Relaxed surfaces of Ir7Pt (Fm-3m)

Miller indices refer to the conventional cell with roughly a = 7.8 Å. A slab's termination, or an adsorbate's site, needn't be the most stable one. Unless it was free, the lattice is the bulk crystal's, which may come from another functional.

A (111) slab (21 Ir and 3 Pt atoms), relaxed in r2SCAN with the first 8 atoms held:
24
Lattice="5.4521 0 0 -2.726 4.7216 0 0 0 25.449" pbc="T T F"
Ir 0 0 11.612
Ir 2.726 0 11.612
Ir -1.363 2.361 11.612
Ir 1.363 2.361 11.612
Ir 0 1.574 13.837
Pt 2.726 1.574 13.837
Ir -1.363 3.935 13.837
Ir 1.363 3.935 13.837
Ir 0 1.561 7.207
Ir 2.726 1.574 7.231
Ir -1.374 3.941 7.207
Ir 1.374 3.941 7.207
Ir 1.363 0.787 9.388
Ir 4.089 0.787 9.388
Pt 0 3.148 9.421
Ir 2.726 3.148 9.388
Ir 0 3.148 16.039
Ir 1.359 0.784 16.057
Ir 4.093 0.784 16.057
Ir 2.726 3.153 16.057
Ir -1.359 2.363 18.219
Ir 1.359 2.363 18.219
Ir 0 4.717 18.219
Pt 0 0 18.324

A (110) slab (28 Ir and 4 Pt atoms), relaxed in r2SCAN:
32
Lattice="5.4521 0 0 0 7.7104 0 0 0 25.2241" pbc="T T F"
Ir 1.354 1.949 7.363
Ir 4.098 1.949 7.363
Pt 2.726 7.674 8.466
Ir 0 0.047 8.582
Ir 0 3.807 8.576
Ir 2.726 3.811 8.609
Ir 1.355 5.786 9.763
Ir 4.097 5.786 9.763
Ir 1.367 1.927 9.98
Ir 4.086 1.927 9.98
Ir 2.726 7.692 11.233
Pt 0 3.89 11.281
Ir 2.726 3.864 11.282
Ir 0 7.709 11.268
Ir 1.36 1.933 12.639
Ir 4.092 1.933 12.639
Ir 1.366 5.788 12.585
Ir 4.086 5.788 12.585
Ir 0 0.009 13.942
Pt 2.726 0.035 13.943
Ir 0 3.837 13.991
Ir 2.726 3.854 13.956
Ir 1.359 5.782 15.244
Ir 4.093 5.782 15.244
Ir 1.371 1.93 15.461
Ir 4.081 1.93 15.461
Ir 2.726 3.902 16.642
Ir 0 7.666 16.615
Ir 2.726 7.662 16.648
Pt 0 3.818 16.758
Ir 1.372 5.804 17.862
Ir 4.08 5.804 17.862

A (331) slab (42 Ir and 6 Pt atoms), relaxed in r2SCAN with the first 16 atoms held:
48
Lattice="5.4521 0 0 2.726 11.8825 0 0 0 24.0489" pbc="T T F"
Ir 2.726 3.752 10.698
Pt 5.452 3.752 10.698
Ir 4.089 9.694 10.698
Ir 6.815 9.694 10.698
Ir 0 0 11.582
Ir 2.726 0 11.582
Ir 1.363 5.941 11.582
Ir 4.089 5.941 11.582
Ir 1.363 2.189 12.467
Ir 4.089 2.189 12.467
Pt 2.726 8.13 12.467
Ir 5.452 8.13 12.467
Ir 2.726 4.378 13.351
Ir 5.452 4.378 13.351
Ir 4.089 10.319 13.351
Ir 6.815 10.319 13.351
Ir 1.347 1.008 7.309
Ir 4.106 1.009 7.309
Pt 2.726 6.899 7.263
Ir 5.453 6.918 7.328
Ir 2.726 3.083 8.13
Ir 5.453 3.074 8.096
Ir 4.094 9.012 8.101
Ir 6.81 9.013 8.101
Ir 1.355 5.234 8.833
Ir 4.098 5.234 8.832
Ir 2.726 11.18 8.815
Pt 5.452 11.178 8.831
Ir 2.726 7.463 9.841
Ir 1.367 1.524 9.853
Ir 4.084 1.525 9.854
Ir 5.452 7.489 9.863
Ir 5.453 0.636 14.189
Pt 2.727 0.666 14.173
Ir 4.094 6.571 14.192
Ir 6.811 6.571 14.191
Ir 1.369 2.875 15.222
Ir 4.081 2.875 15.222
Ir 5.452 8.817 15.177
Ir 2.726 8.834 15.25
Ir 2.726 5.053 15.942
Ir 6.821 10.98 15.949
Pt 5.452 4.994 16.041
Ir 4.083 10.979 15.95
Ir 2.725 1.194 16.74
Ir 5.452 1.197 16.718
Ir 4.079 7.165 16.716
Ir 6.824 7.166 16.717

A (211) slab (49 Ir and 7 Pt atoms), relaxed in r2SCAN with the first 20 atoms held:
56
Lattice="5.4521 0 0 0 13.3548 0 0 0 25.3371" pbc="T T F"
Ir 0 2.226 11.095
Pt 2.726 2.226 11.095
Ir 0 8.903 11.095
Ir 2.726 8.903 11.095
Ir 1.363 0 11.882
Ir 4.089 0 11.882
Ir 1.363 6.677 11.882
Ir 4.089 6.677 11.882
Ir 0 4.452 12.669
Ir 2.726 4.452 12.669
Pt 0 11.129 12.669
Ir 2.726 11.129 12.669
Ir 1.363 2.226 13.456
Ir 4.089 2.226 13.456
Ir 1.363 8.903 13.456
Ir 4.089 8.903 13.456
Ir 0 0 14.242
Ir 2.726 0 14.242
Ir 0 6.677 14.242
Pt 2.726 6.677 14.242
Ir 1.365 13.264 7.344
Ir 4.087 13.264 7.344
Pt 2.726 11.057 7.909
Ir 0 11.126 8.017
Ir 0 4.274 8.13
Ir 2.726 4.311 8.136
Ir 1.363 2.163 8.559
Ir 4.089 2.163 8.559
Ir 1.367 8.909 8.798
Ir 4.085 8.909 8.798
Pt 0 6.673 9.359
Ir 2.726 6.673 9.44
Ir 0 0.02 9.588
Ir 2.726 0.005 9.584
Ir 1.358 4.501 10.335
Ir 4.094 4.501 10.335
Ir 1.369 11.11 10.324
Ir 4.083 11.11 10.324
Ir 1.364 4.471 15.013
Ir 4.088 4.471 15.013
Ir 1.364 11.107 15.001
Ir 4.088 11.107 15.001
Pt 0 2.192 15.746
Ir 2.726 2.193 15.773
Ir 0 8.919 15.851
Ir 2.726 8.89 15.888
Ir 1.345 6.673 16.545
Ir 4.107 6.673 16.545
Ir 1.362 0.028 16.679
Ir 4.09 0.028 16.679
Ir 0 11.235 17.217
Ir 0 4.471 17.335
Ir 2.726 4.465 17.306
Pt 2.726 11.198 17.266
Ir 1.383 2.337 18.009
Ir 4.069 2.337 18.009
